Relaxed surfaces of CuCo2S4 (Fd-3m)

Miller indices refer to the conventional cell with roughly a = 9.5 Å. A slab's termination, or an adsorbate's site, needn't be the most stable one. Unless it was free, the lattice is the bulk crystal's, which may come from another functional.

A (100) slab with H added as an adsorbate (Co16Cu8HS32), relaxed in r2SCAN with the first 41 atoms held:
57
Lattice="9.4278 0 0 0 9.4278 0 0 0 23.5678" pbc="T T F"
Cu 1.178 8.249 6.436
S 9.183 0.245 6.987
S 2.171 2.496 6.965
S 0.186 4.574 6.965
S 2.602 6.826 6.987
S 6.931 7.257 6.965
S 4.853 9.242 6.965
S 7.144 2.284 7.105
S 4.64 4.787 7.105
Co 6.982 0.028 7.205
Co 9.4 2.446 7.205
Co 2.385 4.625 7.205
Co 4.803 7.043 7.205
Cu 3.523 1.166 8.138
Cu 8.261 5.904 8.138
S 7.172 0.145 9.306
S 9.283 2.256 9.306
S 2.502 4.815 9.306
S 4.613 6.926 9.306
Co 9.384 0.044 9.351
Co 7.067 2.361 9.389
Co 4.717 4.71 9.389
Co 2.401 7.027 9.351
S 0.137 7.208 9.431
S 2.22 9.291 9.431
S 4.816 2.459 9.487
S 6.968 4.611 9.487
Cu 1.178 3.535 10.534
Cu 5.892 8.249 10.534
S 6.934 2.494 11.637
S 4.851 4.577 11.637
S 2.254 7.173 11.581
S 0.103 9.325 11.581
Co 4.67 2.313 11.716
Co 7.115 4.758 11.716
Co 0.004 7.074 11.678
Co 2.353 9.424 11.678
S 4.569 0.101 11.762
S 2.458 2.212 11.762
S 9.326 4.859 11.762
S 7.216 6.97 11.762
Cu 8.232 1.183 12.939
Cu 3.471 5.815 12.87
Co 2.262 2.334 13.869
Co 0.092 4.729 13.867
Co 7.13 7.146 13.897
Co 4.68 9.38 13.895
S 2.424 0.083 13.981
S 9.346 7 13.954
S 4.47 2.116 14.054
S 0.134 2.53 14.138
S 7.336 4.949 14.102
S 4.864 7.168 14.07
S 2.224 4.535 14.179
S 6.879 9.283 14.152
Cu 5.971 3.456 14.599
H 4.61 6.947 15.38

A (100) slab with H added as an adsorbate (Co16Cu8HS32), relaxed in r2SCAN with the first 41 atoms held:
57
Lattice="9.4278 0 0 0 9.4278 0 0 0 23.5678" pbc="T T F"
Cu 1.178 8.249 6.436
S 9.183 0.245 6.987
S 2.171 2.496 6.965
S 0.186 4.574 6.965
S 2.602 6.826 6.987
S 6.931 7.257 6.965
S 4.853 9.242 6.965
S 7.144 2.284 7.105
S 4.64 4.787 7.105
Co 6.982 0.028 7.205
Co 9.4 2.446 7.205
Co 2.385 4.625 7.205
Co 4.803 7.043 7.205
Cu 3.523 1.166 8.138
Cu 8.261 5.904 8.138
S 7.172 0.145 9.306
S 9.283 2.256 9.306
S 2.502 4.815 9.306
S 4.613 6.926 9.306
Co 9.384 0.044 9.351
Co 7.067 2.361 9.389
Co 4.717 4.71 9.389
Co 2.401 7.027 9.351
S 0.137 7.208 9.431
S 2.22 9.291 9.431
S 4.816 2.459 9.487
S 6.968 4.611 9.487
Cu 1.178 3.535 10.534
Cu 5.892 8.249 10.534
S 6.934 2.494 11.637
S 4.851 4.577 11.637
S 2.254 7.173 11.581
S 0.103 9.325 11.581
Co 4.67 2.313 11.716
Co 7.115 4.758 11.716
Co 0.004 7.074 11.678
Co 2.353 9.424 11.678
S 4.569 0.101 11.762
S 2.458 2.212 11.762
S 9.326 4.859 11.762
S 7.216 6.97 11.762
Cu 8.233 1.18 12.917
Cu 3.537 5.876 12.917
Cu 5.911 3.554 13.647
Co 2.251 2.37 13.889
Co 0.05 4.735 13.859
Co 7.092 7.121 13.859
Co 4.727 9.322 13.889
S 2.444 0.087 13.961
S 9.356 6.999 13.98
S 0.117 2.555 14.089
S 2.194 4.523 14.075
S 4.911 7.187 14.089
S 6.88 9.264 14.075
S 4.456 2.099 14.245
H 1.506 8.577 14.349
S 7.335 4.978 14.368

A (100) slab with H added as an adsorbate (Co16Cu8HS32), relaxed in r2SCAN with the first 41 atoms held:
57
Lattice="9.4278 0 0 0 9.4278 0 0 0 23.5678" pbc="T T F"
Cu 1.178 8.249 6.436
S 9.183 0.245 6.987
S 2.171 2.496 6.965
S 0.186 4.574 6.965
S 2.602 6.826 6.987
S 6.931 7.257 6.965
S 4.853 9.242 6.965
S 7.144 2.284 7.105
S 4.64 4.787 7.105
Co 6.982 0.028 7.205
Co 9.4 2.446 7.205
Co 2.385 4.625 7.205
Co 4.803 7.043 7.205
Cu 3.523 1.166 8.138
Cu 8.261 5.904 8.138
S 7.172 0.145 9.306
S 9.283 2.256 9.306
S 2.502 4.815 9.306
S 4.613 6.926 9.306
Co 9.384 0.044 9.351
Co 7.067 2.361 9.389
Co 4.717 4.71 9.389
Co 2.401 7.027 9.351
S 0.137 7.208 9.431
S 2.22 9.291 9.431
S 4.816 2.459 9.487
S 6.968 4.611 9.487
Cu 1.178 3.535 10.534
Cu 5.892 8.249 10.534
S 6.934 2.494 11.637
S 4.851 4.577 11.637
S 2.254 7.173 11.581
S 0.103 9.325 11.581
Co 4.67 2.313 11.716
Co 7.115 4.758 11.716
Co 0.004 7.074 11.678
Co 2.353 9.424 11.678
S 4.569 0.101 11.762
S 2.458 2.212 11.762
S 9.326 4.859 11.762
S 7.216 6.97 11.762
Cu 8.232 1.196 12.92
Cu 3.553 5.875 12.92
Cu 5.892 3.535 13.686
Co 2.252 2.324 13.87
Co 0.105 4.747 13.87
Co 7.104 7.176 13.87
Co 4.681 9.323 13.87
S 2.357 0 13.983
S 0 7.071 13.983
S 0.123 2.573 14.087
S 2.234 4.498 14.087
S 4.93 7.194 14.087
H 1.178 8.249 14.15
S 6.855 9.304 14.087
S 4.429 2.072 14.258
S 7.356 4.999 14.258
